Relaxed point defects in Cu2MgSiSe3S (Cm)

Each is one defect in a periodic cell, named by the atoms that it adds and removes. Nearby atoms may have rearranged, and its site needn't be the most stable one. Unless it was free, the lattice is the bulk crystal's, which may come from another functional.

One interstitial Se atom (Cu12Mg6S6Se19Si6, charge -1, atomic moments summing to 0.7 μB), relaxed in r2SCAN:
49
Lattice="3.9057 -7.9372 -5.3565 4.0168 -7.9372 5.3457 -7.9224 -7.9372 0.0108" pbc="T T T"
S -0.154 -11.917 -4.056
S 3.268 -7.142 -3.594
Mg -2.289 -15.807 -3.17
Si -1.908 -11.94 -2.795
Mg 1.836 -11.887 -2.654
Si 1.712 -7.86 -2.434
Se -5.684 -10.382 -1.874
Se -2.002 -17.869 -1.474
Se 1.968 -17.689 -1.402
Se -2.025 -13.789 -1.438
Se 5.939 -13.641 -1.386
Se -1.956 -5.815 -1.383
Se 1.932 -14.087 -1.346
Se -1.94 -10.153 -1.343
Se 1.975 -9.766 -1.239
Se 1.709 -6.115 -0.972
Cu 0.269 -2.418 -0.591
Cu 0.325 -21.607 -0.524
Cu -4.05 -10.066 -0.136
Cu 3.966 -17.977 -0.01
Cu -0.043 -17.643 -0.038
Cu -0.103 -14.058 -0.003
Cu 3.939 -13.881 0.027
Cu -3.997 -13.808 0.015
Cu 4.036 -10.05 0.045
Cu -3.969 -5.804 -0.034
Cu -0.037 -9.737 0.094
Cu -0.255 -5.912 0.306
Se 0.392 -19.779 1.04
Se 0.317 -11.92 1.083
Se -3.77 -7.955 1.144
S 3.852 -11.982 1.245
S -4.234 -11.894 1.226
Se -3.726 -15.889 1.265
S -0.238 -15.886 1.326
Se 4.025 -15.939 1.331
Se 0.095 -3.797 1.336
S -0.2 -7.902 1.367
Mg 6.154 -12.697 2.215
Mg -1.994 -11.62 2.21
Si 2.099 -11.972 2.517
Mg 1.812 -15.93 2.606
Si -5.9 -11.813 2.592
Si -1.964 -7.933 2.588
Mg 2.016 -7.923 2.588
Si -1.955 -15.982 2.786
Se -1.607 -13.678 3.572
Se 2.022 -10.163 3.918
Se -3.029 -16.019 4.88

One interstitial Se atom (Cu12Mg6S6Se19Si6, charge -3, atomic moments summing to 0.6 μB), loosely relaxed in r2SCAN:
49
Lattice="3.9057 -7.9372 -5.3565 4.0168 -7.9372 5.3457 -7.9224 -7.9372 0.0108" pbc="T T T"
S -0.153 -11.91 -4.029
S 3.135 -7.179 -3.572
Mg -2.367 -15.8 -3.206
Mg 2.197 -4.795 -3.082
Si -1.946 -11.934 -2.811
Mg 1.831 -11.862 -2.624
Si 1.645 -7.852 -2.348
Se -5.764 -10.538 -1.851
Se -2.023 -17.869 -1.485
Se 2.015 -17.706 -1.486
Se -2.057 -13.794 -1.452
Se 2.009 -14.082 -1.395
Se 5.972 -13.662 -1.37
Se -1.967 -5.812 -1.393
Se -1.983 -10.139 -1.339
Se 1.977 -9.769 -1.187
Se 1.701 -6.12 -0.886
Cu 0.353 -21.582 -0.622
Cu 0.229 -2.335 -0.539
Se -7.007 -8.03 -0.305
Cu -0.009 -17.7 -0.145
Cu -0.068 -14.035 -0.136
Cu -4.137 -10.086 -0.146
Cu -4.012 -5.774 -0.067
Cu 3.979 -17.979 -0.01
Cu 3.965 -13.923 0.05
Cu -3.98 -13.881 0.119
Cu 4.064 -10.022 0.13
Cu -0.073 -9.736 0.09
Cu -0.292 -5.867 0.338
Se 0.412 -19.809 0.993
Se 0.37 -11.922 1.018
S -0.156 -15.885 1.096
Se -3.788 -7.945 1.144
S 3.869 -12.01 1.25
S -4.277 -11.902 1.247
S -0.184 -7.891 1.346
Se 3.955 -15.961 1.393
Se -3.608 -15.912 1.402
Se 0.051 -3.765 1.357
Mg -1.978 -11.601 2.095
Si 2.112 -11.965 2.506
Si -1.96 -7.928 2.547
Mg 1.688 -15.919 2.584
Si -5.943 -11.829 2.61
Mg 2.065 -7.909 2.551
Si -1.721 -16.001 2.971
Se -1.576 -13.551 3.489
Se 2.033 -10.138 3.897

One interstitial Mg atom (Cu12Mg7S6Se18Si6, charge +1, atomic moments summing to 0.6 μB), relaxed in r2SCAN:
49
Lattice="3.9057 -7.9372 -5.3565 4.0168 -7.9372 5.3457 -7.9224 -7.9372 0.0108" pbc="T T T"
S 3.507 -7.944 -4.282
S -0.198 -11.923 -4.023
Mg -2.325 -15.864 -3.186
Mg 1.94 -11.946 -2.792
Si 1.943 -7.944 -2.795
Si -1.89 -11.938 -2.704
Mg -2.04 -7.965 -2.65
Se -1.958 -17.905 -1.428
Mg 0.022 -15.931 -1.428
Se 2.052 -14.133 -1.421
Se -1.928 -13.875 -1.399
Se -5.914 -9.775 -1.367
Se 2.051 -9.775 -1.428
Se 2.092 -6.112 -1.44
Se 5.935 -13.635 -1.337
Se -1.943 -10.147 -1.276
Se -1.969 -5.76 -1.318
Se 1.949 -17.79 -1.213
Cu 0.024 -21.898 -0.056
Cu 0.104 -5.908 -0.125
Cu -0.015 -1.904 -0.072
Cu -3.906 -13.799 0.023
Cu 3.938 -13.767 0.042
Cu 3.986 -10.002 -0.004
Cu 0.091 -9.733 -0.03
Cu 3.958 -17.96 0.088
Cu 0.05 -13.864 0.112
Cu -3.98 -10.006 0.054
Cu -3.97 -5.855 0.087
Cu -0.06 -17.899 0.238
S 0.21 -7.795 1.099
Se -3.684 -15.877 1.23
Se 0.249 -3.914 1.225
Se 0.235 -19.952 1.342
S -0.113 -15.87 1.32
Se 4.083 -15.86 1.258
S -4.109 -11.921 1.268
S 3.751 -11.879 1.267
Se 0.185 -11.814 1.258
Se -3.79 -7.945 1.274
Si -1.534 -8.083 2.386
Mg 5.862 -11.91 2.534
Si -1.888 -15.88 2.618
Si -5.824 -11.875 2.573
Mg -2.038 -11.901 2.616
Si 2.043 -11.89 2.603
Mg 2.107 -7.877 2.629
Se -1.882 -14.065 3.994
Se 1.987 -10.074 3.982

One interstitial Si atom (Cu12Mg6S6Se18Si7, charge +4), relaxed in r2SCAN:
49
Lattice="3.9057 -7.9372 -5.3565 4.0168 -7.9372 5.3457 -7.9224 -7.9372 0.0108" pbc="T T T"
S -0.171 -11.887 -4.059
S 3.742 -8.003 -4.128
Mg -5.763 -12.309 -2.933
Mg -2.096 -15.848 -2.795
Si -1.917 -11.915 -2.776
Mg 1.936 -11.945 -2.797
Si 2.061 -8.043 -2.751
Se -5.883 -9.884 -1.554
Se 2.025 -17.715 -1.404
Se 1.998 -14.069 -1.368
Se -1.965 -13.726 -1.368
Se -2.021 -10.07 -1.427
Se -1.989 -17.966 -1.335
Se 5.993 -13.615 -1.321
Se 1.977 -9.835 -1.33
Se 1.988 -6.256 -1.31
Se -1.983 -5.815 -1.319
Cu -3.982 -13.525 -0.165
Cu 0.032 -17.757 -0.056
Cu 3.998 -13.832 -0.073
Cu -0.075 -9.805 -0.059
Cu 0 -1.904 -0.144
Cu 0.042 -21.982 0.033
Cu 0.005 -13.997 -0.038
Cu 3.955 -10.023 0.044
Cu -0.003 -6.026 0.039
Cu -3.941 -5.816 0.065
Cu 3.752 -17.874 0.188
Cu -3.756 -10.047 0.161
Se 0.341 -19.855 1.113
Se 0.14 -11.913 1.14
S -0.098 -15.881 1.184
Se 4.226 -15.829 1.245
Se -3.802 -7.925 1.248
S -0.29 -7.946 1.181
Se 0.221 -3.938 1.183
S -4.149 -11.901 1.325
Se -3.754 -15.87 1.358
S 3.784 -11.889 1.424
Mg 1.994 -15.864 2.522
Mg 1.671 -7.616 2.497
Si -1.682 -15.764 2.567
Si 1.833 -12.062 2.583
Mg -2.024 -11.936 2.582
Si -5.894 -11.823 2.61
Si 4.002 -9.941 2.595
Si -1.936 -7.945 2.581
Se 1.972 -10.011 3.817
Se -1.866 -14.085 4.031

One interstitial Si atom (Cu12Mg6S6Se18Si7, charge +2), loosely relaxed in r2SCAN:
49
Lattice="3.9057 -7.9372 -5.3565 4.0168 -7.9372 5.3457 -7.9224 -7.9372 0.0108" pbc="T T T"
S -0.251 -11.911 -4.091
S 3.807 -7.943 -3.973
Si -1.956 -11.907 -2.759
Mg 1.856 -11.92 -2.798
Mg -1.965 -15.869 -2.657
Si 1.977 -7.956 -2.711
Se 5.905 -13.743 -1.475
Se 2.02 -17.701 -1.387
Se 2.019 -14.064 -1.393
Se -1.977 -10.071 -1.409
Se -5.841 -9.771 -1.377
Se 1.987 -9.785 -1.352
Se -1.999 -5.829 -1.389
Se -1.98 -18.053 -1.33
Se -1.986 -13.693 -1.333
Se 1.991 -6.13 -1.345
Cu 0.032 -17.73 -0.057
Cu 0.03 -13.98 -0.055
Cu 3.963 -17.966 0.013
Cu -3.975 -13.766 0.031
Cu 3.971 -13.785 -0.003
Cu -3.89 -10.012 0.035
Cu 3.941 -10.045 0.014
Cu -0.025 -9.834 -0.017
Cu -0.027 -6.026 -0.038
Cu -3.935 -5.851 0.049
Cu 0.008 -1.938 -0.009
Cu -0.021 -21.832 0.067
Se 0.195 -19.791 1.237
Se -3.675 -15.88 1.169
S -0.095 -15.867 1.202
Se 4.246 -15.878 1.181
Se 0.204 -11.915 1.189
S -0.277 -7.933 1.166
Se 0.195 -3.966 1.219
S -4.148 -11.891 1.257
S 3.782 -11.93 1.257
Se -3.772 -7.938 1.254
Mg 1.816 -7.997 2.329
Si -1.78 -15.893 2.5
Mg 2.024 -15.883 2.499
Si 2.041 -11.981 2.539
Mg 5.88 -11.96 2.535
Mg -2.019 -11.861 2.504
Si -5.865 -11.853 2.559
Si -1.913 -7.941 2.581
Se 2.001 -10.129 3.917
Se -1.854 -14.066 3.953
Si 3.89 -7.892 4.113

One interstitial Si atom (Cu12Mg6S6Se18Si7, charge +1, atomic moments summing to 0.6 μB), relaxed in r2SCAN:
49
Lattice="3.9057 -7.9372 -5.3565 4.0168 -7.9372 5.3457 -7.9224 -7.9372 0.0108" pbc="T T T"
S -0.207 -11.891 -4.058
S 3.79 -7.947 -4.025
Si -1.939 -11.907 -2.76
Mg 1.886 -11.925 -2.767
Si 1.976 -7.954 -2.752
Mg -1.996 -15.847 -2.712
Se 5.927 -13.697 -1.461
Se 1.984 -17.681 -1.36
Se 1.981 -14.072 -1.36
Se -1.947 -10.072 -1.41
Se 1.988 -9.769 -1.373
Se 1.985 -6.121 -1.398
Se -1.949 -5.882 -1.414
Se -1.967 -18.001 -1.344
Se -1.99 -13.698 -1.343
Se -5.793 -9.896 -1.338
Cu 0.047 -1.982 -0.081
Cu 0.111 -21.822 -0.044
Cu 3.962 -17.978 -0.017
Cu -0.001 -17.678 0.023
Cu -0.019 -14.049 0.007
Cu 3.979 -13.795 -0.027
Cu -4 -13.742 -0.001
Cu 3.951 -10.052 -0.012
Cu -3.848 -10.038 0.045
Cu -0.002 -9.816 -0.008
Cu 0.005 -6.035 -0.029
Cu -3.845 -5.81 0.07
Se -3.774 -15.869 1.122
Se 0.229 -19.801 1.215
Se 4.212 -15.89 1.172
Se 0.218 -11.924 1.159
S 3.783 -11.936 1.234
Se -3.763 -7.934 1.24
S -0.266 -7.93 1.202
Se 0.194 -3.972 1.229
S -0.264 -15.869 1.325
S -4.131 -11.898 1.285
Mg 1.928 -15.917 2.445
Mg 1.813 -7.996 2.399
Si 2.044 -12.023 2.527
Mg 5.905 -11.96 2.484
Mg -1.985 -11.825 2.505
Si -5.863 -11.828 2.573
Si -1.926 -7.935 2.595
Si -2.006 -15.868 2.691
Se 1.997 -10.196 3.906
Se -1.749 -13.908 3.994
Si 3.885 -7.919 4.064

S in place of one Cu atom (Cu11Mg6S7Se18Si6, charge +1), loosely relaxed in r2SCAN:
48
Lattice="3.9057 -7.9372 -5.3565 4.0168 -7.9372 5.3457 -7.9224 -7.9372 0.0108" pbc="T T T"
S -3.53 -15.236 -4.952
S -0.225 -11.884 -4.108
S 3.539 -8.536 -3.438
Mg -1.973 -15.715 -2.957
Si -1.968 -11.865 -2.804
Mg 1.877 -11.854 -2.826
Si 1.645 -8.016 -2.556
Se -1.95 -17.914 -1.457
Se -5.848 -9.807 -1.505
Se 2.011 -17.657 -1.396
Se 2.002 -14.005 -1.405
Se -1.993 -13.679 -1.387
Se 6.02 -13.573 -1.386
Se -1.973 -10.043 -1.409
Se 1.947 -6.097 -1.377
Se -1.957 -5.738 -1.388
Se 1.817 -9.836 -1.185
Cu 0.01 -13.981 -0.052
Cu 4.01 -13.723 -0.094
Cu -3.953 -9.995 -0.065
Cu 3.996 -10.001 -0.071
Cu 3.988 -17.946 -0.027
Cu -0.004 -17.815 -0.048
Cu -3.984 -13.758 -0.001
Cu -0.029 -6.009 -0.002
Cu -3.951 -5.807 -0.043
Cu 0.187 -1.644 -0.045
Cu -0.149 -9.83 0.174
Se 0.279 -19.899 1.122
Se 0.193 -3.877 1.132
Se -3.759 -15.859 1.19
S -0.18 -15.905 1.164
Se 4.071 -15.838 1.188
S -4.173 -11.859 1.211
S 3.757 -11.87 1.214
Se -3.649 -7.905 1.153
Se 0.168 -11.943 1.269
S -0.123 -7.879 1.304
Mg 5.946 -11.972 2.359
Si -1.878 -15.849 2.481
Mg 1.853 -15.821 2.532
Mg -2.097 -11.847 2.533
Si -5.886 -11.827 2.554
Si 2.065 -11.835 2.571
Si -1.865 -7.895 2.579
Mg 1.992 -7.795 2.605
Se -1.837 -14.043 3.85
Se 2.081 -10.005 3.962

S in place of one Mg atom (Cu12Mg5S7Se18Si6, charge -2), loosely relaxed in r2SCAN:
48
Lattice="3.9057 -7.9372 -5.3565 4.0168 -7.9372 5.3457 -7.9224 -7.9372 0.0108" pbc="T T T"
S 3.276 -7.553 -4.734
S -0.209 -11.883 -4.056
S -3.371 -16.507 -3.09
Mg 1.923 -11.944 -2.8
Si 2.331 -8.05 -2.816
Si -1.902 -11.913 -2.674
Se 5.885 -13.693 -1.476
Se 2.058 -17.721 -1.394
Se 2.058 -14.079 -1.361
Se -1.94 -13.76 -1.438
Se -5.866 -9.745 -1.371
Se 2.117 -6.197 -1.417
Se -1.973 -18.051 -1.32
Se -1.971 -10.056 -1.316
Se 1.963 -9.849 -1.323
Se -1.961 -5.841 -1.324
Cu 0.062 -21.503 -0.255
Cu -0.005 -13.958 -0.076
Cu 0.097 -6.132 -0.071
Cu 4.019 -17.91 0.019
Cu 0.06 -17.678 -0.041
Cu -3.861 -13.719 -0.009
Cu 3.948 -10.128 0.019
Cu 0 -9.816 0.039
Cu 3.991 -13.905 0.09
Cu -3.918 -9.92 0.107
Cu -3.907 -5.895 0.146
Cu 0.258 -1.698 0.205
Se 0.214 -4.012 1.142
Se -3.722 -15.882 1.223
S -0.154 -15.828 1.247
Se 0.257 -11.928 1.225
Se 0.26 -19.704 1.279
S 3.82 -11.982 1.327
S -4.153 -11.88 1.268
S -0.106 -7.949 1.291
Se 4.18 -15.94 1.371
Se -3.79 -7.925 1.414
Mg -2.008 -11.887 2.488
Si -1.873 -15.862 2.57
Mg 1.949 -15.901 2.561
Si 2.074 -11.954 2.625
Mg 5.961 -11.954 2.573
Si -5.898 -11.858 2.57
Mg 2.002 -7.996 2.59
Si -1.881 -7.945 2.56
Se -1.81 -14.013 3.938
Se 2.126 -10.149 4.006

S in place of one Mg atom (Cu12Mg5S7Se18Si6, charge -4), loosely relaxed in r2SCAN:
48
Lattice="3.9057 -7.9372 -5.3565 4.0168 -7.9372 5.3457 -7.9224 -7.9372 0.0108" pbc="T T T"
S 3.624 -7.927 -4.261
S -0.154 -11.863 -4.105
Si 2.043 -7.987 -2.865
Si -1.879 -19.072 -2.838
Mg 1.956 -11.924 -2.831
Si -1.846 -11.95 -2.731
S -2.735 -16.947 -2.167
Se -1.831 -13.941 -1.759
Se 5.858 -13.614 -1.466
Se 2.034 -6.149 -1.48
Se 1.97 -17.729 -1.444
Se 2.003 -14.093 -1.402
Se -1.893 -10.062 -1.417
Se -5.919 -9.773 -1.409
Se 2.003 -9.788 -1.362
Se -2.005 -5.834 -1.333
Se -1.929 -18.2 -0.481
Cu -3.727 -13.854 -0.351
Cu -0.196 -21.87 -0.074
Cu 3.93 -17.941 -0.052
Cu -0.09 -13.939 -0.15
Cu -0.065 -1.92 -0.064
Cu 3.999 -13.805 -0.035
Cu -3.896 -9.998 -0.024
Cu 0.032 -9.796 0.003
Cu 0.069 -6.054 -0.035
Cu -3.965 -5.888 0.102
Cu 0.242 -17.561 0.238
Cu 3.751 -9.926 0.389
S -3.876 -12.048 0.892
Se 0.336 -19.8 1.237
Se 4.117 -15.898 1.221
Se 0.159 -11.926 1.202
Se 0.125 -3.975 1.155
Se -3.794 -15.698 1.312
S 3.687 -11.994 1.325
Se -3.737 -7.974 1.262
S -0.097 -7.934 1.265
S -0.161 -15.675 1.367
Mg -2.132 -11.958 2.447
Mg 5.944 -11.911 2.414
Si -1.896 -7.945 2.495
Mg 1.952 -15.883 2.564
Si -1.929 -15.817 2.634
Si 1.974 -11.975 2.599
Mg 1.942 -7.812 2.684
Se 1.982 -10.099 3.892
Se -1.943 -14.021 4.051

S in place of one Mg atom (Cu12Mg5S7Se18Si6, charge -1, atomic moments summing to 0.8 μB), loosely relaxed in r2SCAN:
48
Lattice="3.9057 -7.9372 -5.3565 4.0168 -7.9372 5.3457 -7.9224 -7.9372 0.0108" pbc="T T T"
S 3.335 -7.543 -4.684
S -0.22 -11.895 -4.057
S -3.32 -16.422 -3.115
Mg 1.888 -11.956 -2.774
Si 2.269 -8.029 -2.8
Si -1.916 -11.928 -2.692
Se 5.879 -13.712 -1.495
Se 2.057 -17.729 -1.399
Se -1.941 -13.773 -1.425
Se 2.113 -6.186 -1.401
Se -1.967 -18.047 -1.342
Se 2.073 -14.086 -1.349
Se -1.976 -10.085 -1.319
Se 1.993 -9.837 -1.331
Se -5.911 -9.722 -1.327
Se -1.954 -5.833 -1.322
Cu 0.057 -21.518 -0.312
Cu 0.005 -13.986 -0.072
Cu 0.091 -6.122 -0.07
Cu 3.999 -17.927 0.028
Cu 0.051 -17.691 -0.044
Cu -3.858 -13.721 -0.003
Cu 3.977 -10.122 0.02
Cu 0.005 -9.819 0.026
Cu 4.009 -13.886 0.094
Cu -3.925 -9.906 0.093
Cu -3.901 -5.899 0.141
Cu 0.071 -1.769 0.259
Se -3.703 -15.881 1.212
Se 0.287 -11.925 1.212
Se 0.203 -4.003 1.171
Se 0.239 -19.741 1.265
S -0.139 -15.853 1.27
S 3.848 -11.969 1.329
S -4.15 -11.873 1.254
S -0.115 -7.948 1.272
Se 4.191 -15.936 1.35
Se -3.782 -7.92 1.413
Mg -1.995 -11.878 2.464
Mg 2.007 -7.992 2.528
Si -1.872 -15.866 2.581
Mg 1.964 -15.91 2.58
Si 2.108 -11.958 2.621
Si -5.869 -11.859 2.573
Mg 5.965 -11.92 2.614
Si -1.878 -7.948 2.565
Se -1.794 -14.001 3.923
Se 2.108 -10.124 4.006

S in place of one Mg atom (Cu12Mg5S7Se18Si6, charge -3, atomic moments summing to 0.8 μB), relaxed in r2SCAN:
48
Lattice="3.9057 -7.9372 -5.3565 4.0168 -7.9372 5.3457 -7.9224 -7.9372 0.0108" pbc="T T T"
S 3.308 -7.738 -4.501
S -0.104 -11.87 -3.994
S -2.609 -17.437 -3.162
Si 1.938 -7.829 -2.924
Mg 2.007 -11.869 -2.768
Si -2.091 -19.44 -2.717
Si -1.799 -12.016 -2.627
Se 1.997 -5.964 -1.594
Se -1.962 -13.904 -1.456
Se 5.841 -13.655 -1.511
Se -5.907 -9.81 -1.493
Se 2.063 -17.675 -1.411
Se 1.982 -14.055 -1.398
Se 2.073 -9.647 -1.444
Se -1.901 -10.151 -1.275
Se -2.036 -5.838 -1.324
Se -1.803 -18.479 -0.511
Cu 0.065 -6.204 -0.157
Cu -0.131 -21.631 -0.125
Cu -3.935 -13.634 -0.089
Cu 4.012 -17.929 0.009
Cu -0.057 -13.919 -0.047
Cu 3.96 -13.784 -0.029
Cu -3.951 -9.986 0.015
Cu 0.131 -9.817 -0.026
Cu 3.929 -9.867 0.105
Cu 0.276 -17.549 0.163
Cu -3.961 -5.852 0.162
Cu 0.182 -1.898 0.299
Se 0.144 -4.199 1.135
S 3.591 -11.9 1.221
Se 0.49 -19.759 1.274
Se 3.962 -15.855 1.272
Se -3.776 -15.72 1.276
S -4.198 -11.861 1.307
Se 0.129 -11.893 1.271
S -0.044 -7.971 1.269
Se -3.701 -7.945 1.293
S -0.159 -15.722 1.357
Mg -1.975 -19.713 2.023
Si -1.847 -7.911 2.5
Si -1.919 -15.831 2.62
Si 1.982 -11.96 2.623
Mg -2.133 -11.912 2.576
Mg 1.859 -15.96 2.694
Mg 1.987 -7.945 2.672
Se 2.119 -10.146 4.025
Se -1.913 -14.036 4.052

S in place of one Si atom (Cu12Mg6S7Se18Si5, charge +2), loosely relaxed in r2SCAN:
48
Lattice="3.9057 -7.9372 -5.3565 4.0168 -7.9372 5.3457 -7.9224 -7.9372 0.0108" pbc="T T T"
S -0.198 -11.928 -4.097
S 3.715 -7.941 -4.094
Mg -2.055 -15.892 -2.879
Si -1.944 -11.921 -2.798
Mg 1.915 -11.914 -2.786
Si 2.014 -7.937 -2.763
Se -1.961 -18.01 -1.408
Se -1.964 -13.761 -1.425
Se 5.905 -13.74 -1.395
Se -1.973 -10.119 -1.408
Se 2.033 -9.766 -1.352
Se 2.046 -6.108 -1.367
Se -1.961 -5.766 -1.382
Se -5.963 -9.753 -1.331
Se 1.979 -17.704 -1.21
Se 1.923 -14.035 -1.214
Cu 0.024 -9.809 -0.062
Cu -0.055 -21.962 -0.023
Cu 3.975 -17.99 -0.005
Cu -0.026 -17.763 0.019
Cu -3.903 -13.766 0.005
Cu 3.923 -13.749 0.01
Cu -3.991 -10.042 -0.019
Cu 4.011 -10.004 -0.006
Cu 0.053 -6.052 -0.047
Cu -3.99 -5.874 0.002
Cu -0.053 -1.879 0.001
Cu -0.076 -13.951 0.059
Se -3.733 -7.962 1.071
S -0.083 -7.939 1.063
Se 0.23 -19.865 1.176
Se -3.706 -15.863 1.222
Se 4.19 -15.876 1.233
Se 0.21 -11.882 1.218
Se 0.21 -3.964 1.212
S -0.17 -15.876 1.304
S -4.116 -11.915 1.287
S 3.806 -11.881 1.258
Mg 5.941 -11.896 2.537
Mg 1.969 -7.919 2.478
Si -1.89 -15.871 2.608
Mg 1.972 -15.87 2.564
Si -5.858 -11.914 2.587
Mg -2.01 -11.893 2.59
Si 2.077 -11.896 2.573
S -1.867 -7.903 2.636
Se 2.028 -10.061 3.933
Se -1.939 -14.057 4.01

S in place of one Si atom (Cu12Mg6S7Se18Si5, charge +1, atomic moments summing to 0.8 μB), loosely relaxed in r2SCAN:
48
Lattice="3.9057 -7.9372 -5.3565 4.0168 -7.9372 5.3457 -7.9224 -7.9372 0.0108" pbc="T T T"
S -0.211 -11.938 -4.094
S 3.724 -7.946 -4.123
Mg -2.088 -15.893 -2.841
Mg 1.925 -11.952 -2.83
Si -1.947 -11.936 -2.781
Si 2.033 -7.943 -2.787
S 1.968 -15.851 -2.648
Se -1.966 -18.023 -1.387
Se -1.956 -13.762 -1.394
Se 5.916 -13.747 -1.403
Se -1.966 -10.125 -1.398
Se 2.055 -9.795 -1.42
Se 2.09 -6.095 -1.429
Se -1.955 -5.757 -1.377
Se -5.952 -9.763 -1.349
Se 1.928 -17.711 -1.159
Se 1.927 -14.03 -1.21
Cu 0.067 -9.809 -0.1
Cu 0.108 -6.018 -0.111
Cu -0.041 -21.948 -0.031
Cu 3.963 -17.987 0.008
Cu -3.912 -13.758 0.024
Cu 3.954 -13.763 0.02
Cu -3.976 -10.035 -0.018
Cu 3.989 -10.01 -0.007
Cu -3.975 -5.886 -0.007
Cu -0.037 -1.885 -0.015
Cu -0.074 -17.758 0.09
Cu -0.059 -13.957 0.083
S 0.042 -7.916 0.968
Se -3.802 -7.96 1.125
Se 0.221 -19.879 1.204
Se -3.704 -15.867 1.215
Se 4.186 -15.877 1.238
Se 0.182 -11.862 1.23
Se 0.231 -3.967 1.197
S -0.17 -15.863 1.324
S -4.112 -11.904 1.296
S 3.77 -11.887 1.254
Mg 1.957 -7.926 2.449
Mg 5.913 -11.885 2.506
Si -1.901 -15.868 2.61
Mg 1.972 -15.872 2.583
Si -5.857 -11.913 2.588
Mg -2.018 -11.86 2.615
Si 2.044 -11.884 2.576
Se 2.023 -10.052 3.943
Se -1.937 -14.049 4

Se in place of one Cu atom (Cu11Mg6S6Se19Si6, charge +1), loosely relaxed in r2SCAN:
48
Lattice="3.9057 -7.9372 -5.3565 4.0168 -7.9372 5.3457 -7.9224 -7.9372 0.0108" pbc="T T T"
Se -3.41 -14.39 -4.868
S -0.214 -11.891 -4.092
S 3.656 -8.367 -3.73
Mg -1.997 -15.754 -2.803
Mg 1.886 -11.913 -2.791
Si -1.872 -11.895 -2.713
Si 1.818 -8.021 -2.651
Se -2.013 -17.969 -1.428
Se 1.994 -17.709 -1.408
Se 2.012 -14.063 -1.385
Se 5.966 -13.604 -1.433
Se -2.018 -10.043 -1.402
Se -5.96 -9.721 -1.391
Se 1.991 -6.129 -1.396
Se -1.9 -5.764 -1.404
Se -1.95 -13.682 -1.298
Se 1.87 -9.827 -1.267
Cu -0.032 -17.826 -0.098
Cu 4.005 -13.726 -0.062
Cu -0.058 -1.9 -0.076
Cu 3.957 -17.948 -0.007
Cu 0.065 -14.099 -0.005
Cu -3.984 -13.759 0.009
Cu -3.993 -9.969 -0.016
Cu 3.947 -10 -0.037
Cu 0.032 -6.088 -0.004
Cu -3.829 -5.801 0.001
Cu -0.115 -9.872 0.086
Se 0.269 -19.87 1.218
S -0.176 -15.99 1.214
Se -3.767 -15.847 1.198
Se 4.145 -15.848 1.178
Se 0.196 -11.984 1.203
S -4.244 -11.86 1.19
S 3.765 -11.875 1.225
Se -3.715 -7.902 1.202
Se 0.133 -3.972 1.158
S -0.176 -7.949 1.263
Mg -2.112 -11.783 2.379
Si -1.909 -15.878 2.504
Mg 1.932 -15.826 2.505
Mg 5.836 -11.917 2.527
Mg 1.934 -7.815 2.548
Si 1.973 -3.919 2.526
Si 2.053 -11.874 2.555
Si -1.887 -7.93 2.576
Se -1.651 -13.951 3.745
Se 1.989 -10.028 3.904

Se in place of one Mg atom (Cu12Mg5S6Se19Si6, charge +2), loosely relaxed in r2SCAN:
48
Lattice="3.9057 -7.9372 -5.3565 4.0168 -7.9372 5.3457 -7.9224 -7.9372 0.0108" pbc="T T T"
S 3.5 -7.869 -4.166
S -0.243 -11.907 -4.081
Se -2.164 -16.404 -3.212
Si -1.955 -11.895 -2.757
Mg 1.871 -11.92 -2.796
Si 1.877 -7.922 -2.714
Se -1.952 -18.008 -1.378
Se 1.996 -17.735 -1.376
Se 2.013 -14.053 -1.363
Se -1.948 -13.745 -1.395
Se 5.947 -13.672 -1.35
Se -5.922 -9.761 -1.376
Se 2.009 -9.766 -1.378
Se 1.974 -6.102 -1.356
Se -1.946 -5.782 -1.354
Se -1.938 -10.099 -1.331
Cu -3.886 -13.77 -0.094
Cu 0.019 -21.918 0
Cu 3.985 -17.984 -0.018
Cu -0.002 -17.742 0.012
Cu -0.031 -13.949 -0.045
Cu 3.937 -13.811 0.047
Cu -3.927 -9.958 0.031
Cu 4.006 -9.981 -0.019
Cu 0.04 -9.796 0.025
Cu 0.009 -6.075 0.041
Cu -3.924 -5.839 0.005
Cu 0.058 -1.818 0.069
Se 0.204 -19.834 1.221
Se 4.103 -15.901 1.219
Se -3.737 -15.84 1.217
S -4.146 -11.908 1.223
Se 0.232 -11.892 1.212
S 3.801 -11.886 1.245
Se -3.614 -7.903 1.202
Se 0.196 -3.971 1.207
S -0.187 -15.843 1.261
S -0.121 -7.948 1.3
Si -5.859 -11.944 2.53
Mg -2.014 -11.928 2.528
Mg 5.908 -11.908 2.541
Si -1.901 -15.871 2.584
Mg 1.894 -15.877 2.591
Si 2.09 -11.904 2.579
Si -1.819 -7.95 2.64
Mg 2.002 -7.915 2.583
Se -1.904 -14.057 3.984
Se 2.079 -10.09 3.993
